Relaxed structures: F-43m InAs(110) on Cc Cu2SiSe3(010)

3 cells of InAs(110) on 2 of Cu2SiSe3(010), with [1-1-2] along [101]; the film is strained by +4.4% and +2.4% in the plane and −2.4% along its normal. The learned potential PET-MAD placed the film on the substrate, for up to three pairs of terminations. DFT then relaxed up to 6 Å on each side of the interface, with the rest of the substrate held and the rest of the film rigid, and the same atoms of each slab alone.

The interface (33 As, 32 Cu, 33 In, 48 Se and 16 Si atoms), relaxed in r2SCAN+rVV10:
162
Lattice="-4.5452 6.3166 0 -8.761 -6.3166 0 0 0 60.48" pbc="T T F"
Se -10.939 -0.908 7.763
Se -4.286 -0.908 7.763
Se -8.693 -3.877 7.921
Se -6.585 2.44 7.921
Si -10.57 -2.92 8.617
Si -8.462 3.396 8.617
Cu -12.743 0.263 8.768
Cu -6.09 0.263 8.768
Cu -10.049 -0.162 9.862
Cu -3.396 -0.162 9.862
Se -9.907 2.298 9.915
Se -3.254 2.298 9.915
Cu -7.656 -3.243 10.008
Cu -5.548 3.074 10.008
Se -7.686 -0.817 10.134
Se -5.579 5.5 10.134
Cu -4.398 -3.156 11.923
Cu -2.29 3.161 11.923
Se -8.753 -4.074 12.031
Se -11.027 -0.764 11.977
Se -4.374 -0.764 11.977
Si -6.551 -0.161 11.951
Se -6.645 2.242 12.031
Si -4.443 6.156 11.951
Si -7.582 -3.311 13.946
Se -7.706 -0.912 13.875
Se -9.957 2.386 13.944
Se -3.304 2.386 13.944
Si -5.474 3.006 13.946
Se -5.598 5.404 13.875
Cu -9.979 -0.002 13.97
Cu -3.326 -0.002 13.97
Se -8.721 -3.958 15.784
Cu -13.252 -0.017 15.819
Cu -6.598 -0.017 15.819
Se -6.614 2.358 15.784
Cu -10.979 -3.175 15.934
Cu -8.871 3.141 15.934
Se -10.994 -0.8 15.969
Se -4.341 -0.8 15.969
Cu -7.707 -3.161 17.782
Se -7.684 -0.773 17.808
Si -9.854 -0.152 17.807
Si -3.201 -0.152 17.807
Cu -5.599 3.156 17.782
Se -5.577 5.544 17.808
Se -9.979 2.246 17.878
Se -3.326 2.246 17.878
Se -11.033 -0.912 19.718
Se -4.38 -0.912 19.718
Se -8.738 -3.931 19.787
Si -10.909 -3.311 19.789
Cu -6.653 -0.002 19.813
Se -6.63 2.386 19.787
Si -8.801 3.006 19.789
Cu -4.545 6.314 19.813
Se -9.94 2.358 21.626
Se -3.287 2.358 21.626
Cu -9.925 -0.017 21.661
Cu -3.272 -0.017 21.661
Cu -7.652 -3.175 21.777
Se -7.667 -0.8 21.812
Cu -5.544 3.141 21.777
Se -5.56 5.517 21.812
Si -13.181 -0.152 23.65
Si -6.528 -0.152 23.65
Cu -8.925 3.156 23.625
Cu -2.272 3.156 23.625
Se -8.76 -4.071 23.72
Se -11.011 -0.773 23.651
Se -4.358 -0.773 23.651
Se -6.652 2.246 23.72
Se -7.73 -0.925 25.526
Si -7.581 -3.329 25.621
Cu -3.304 0.022 25.642
Se -9.965 2.355 25.637
Se -3.303 2.393 25.63
Si -5.474 3.025 25.614
Se -5.568 5.433 25.596
Cu -10.046 -0.046 25.747
Cu -6.324 0.062 27.202
Se -6.717 2.389 27.363
Se -8.688 -3.976 27.495
Cu -13.119 -0.044 27.545
Cu -4.543 -3.214 27.74
Se -4.186 -0.854 27.684
Cu -2.211 3.038 27.658
Se -10.941 -0.914 27.81
Cu -7.043 -2.971 28.901
Se -7.397 -0.608 29.198
Cu -5.634 3.299 29.239
Si -9.622 -0.201 29.545
Se -3.467 2.283 29.549
Se -1.153 -0.595 29.605
Si -3.506 -0.059 29.726
Se -9.79 2.104 29.793
In -7.154 2.917 31.237
In -6.931 -2.228 31.51
As -9.569 -1.239 31.68
As -4.416 -1.169 31.651
In -3.036 3.683 31.823
As -5.294 5.074 31.956
As -6.999 -4.044 33.542
In -9.184 -5.56 33.629
In -4.902 0.481 33.701
In -9.467 0.56 33.69
As -7.185 1.9 33.705
As -2.76 2.049 33.818
In -7.191 3.658 35.709
As -5.024 5.291 35.682
In -7.107 -2.591 35.767
As -9.369 -1.089 35.765
As -4.872 -1.135 35.783
In -2.824 3.757 35.827
As -7.067 -4.246 37.854
In -9.379 0.538 37.855
In -4.943 0.538 37.855
In -0.508 0.538 37.855
As -7.177 2.071 37.854
As -2.741 2.071 37.854
In -7.106 -2.62 39.956
As -9.339 -1.088 39.956
As -4.904 -1.088 39.956
In -7.216 3.697 39.956
In -2.78 3.697 39.956
As -5.014 5.229 39.956
As -7.067 -4.246 42.058
In -9.379 0.538 42.058
In -4.943 0.538 42.058
In -0.508 0.538 42.058
As -7.177 2.071 42.058
As -2.741 2.071 42.058
In -7.106 -2.62 44.16
As -9.339 -1.088 44.159
As -4.904 -1.088 44.159
In -7.216 3.697 44.16
In -2.78 3.697 44.16
As -5.014 5.229 44.159
As -7.067 -4.246 46.261
In -9.379 0.538 46.261
In -4.943 0.538 46.261
In -0.508 0.538 46.261
As -7.177 2.071 46.261
As -2.741 2.071 46.261
In -7.102 -2.606 48.331
In -7.212 3.711 48.331
In -2.776 3.711 48.331
As -9.332 -1.06 48.383
As -4.896 -1.06 48.383
As -5.006 5.257 48.383
As -7.051 -4.269 50.445
As -7.161 2.047 50.445
As -2.725 2.047 50.445
In -9.363 0.533 50.543
In -4.928 0.533 50.543
In -0.492 0.533 50.543
In -11.542 -2.194 52.048
In -7.107 -2.194 52.048
In -7.217 4.123 52.048
As -9.325 -0.934 52.764
As -4.89 -0.934 52.764
As -5 5.383 52.764

The strained slab of F-43m InAs(110) alone (33 As and 33 In atoms), relaxed in r2SCAN+rVV10:
66
Lattice="-4.5452 6.3166 0 -8.761 -6.3166 0 0 0 34.56" pbc="T T F"
As -9.329 -0.912 6.564
As -4.894 -0.912 6.564
As -5.003 5.405 6.564
In -11.543 -2.165 7.282
In -7.107 -2.165 7.282
In -7.217 4.152 7.282
In -9.367 0.541 8.789
In -4.932 0.541 8.788
In -0.496 0.541 8.789
As -7.053 -4.249 8.883
As -7.163 2.068 8.883
As -2.728 2.068 8.883
In -7.104 -2.597 10.996
As -9.336 -1.047 10.954
As -4.9 -1.047 10.954
In -7.214 3.72 10.995
In -2.779 3.72 10.995
As -5.01 5.27 10.954
As -7.066 -4.234 13.075
In -9.378 0.551 13.076
In -4.942 0.551 13.076
In -0.507 0.551 13.076
As -7.176 2.083 13.075
As -2.74 2.083 13.075
In -7.105 -2.608 15.177
As -9.339 -1.075 15.177
As -4.903 -1.075 15.177
In -7.215 3.709 15.177
In -2.78 3.709 15.177
As -5.013 5.241 15.177
As -7.066 -4.234 17.279
In -9.378 0.551 17.279
In -4.942 0.551 17.279
In -0.507 0.551 17.279
As -7.176 2.083 17.279
As -2.74 2.083 17.279
In -7.105 -2.608 19.381
As -9.339 -1.075 19.38
As -4.903 -1.075 19.38
In -7.215 3.709 19.381
In -2.78 3.709 19.381
As -5.013 5.241 19.38
As -7.066 -4.234 21.482
In -9.378 0.551 21.482
In -4.942 0.551 21.482
In -0.507 0.551 21.482
As -7.176 2.083 21.482
As -2.74 2.083 21.482
In -7.101 -2.593 23.552
As -9.331 -1.047 23.604
As -4.895 -1.047 23.604
In -7.211 3.723 23.552
In -2.775 3.723 23.552
As -5.005 5.269 23.604
As -7.05 -4.257 25.666
As -7.16 2.06 25.666
As -2.724 2.06 25.666
In -9.363 0.545 25.764
In -4.927 0.545 25.764
In -0.492 0.545 25.764
In -11.542 -2.182 27.269
In -7.106 -2.182 27.269
In -7.216 4.135 27.269
As -9.325 -0.921 27.985
As -4.889 -0.922 27.985
As -4.999 5.395 27.985
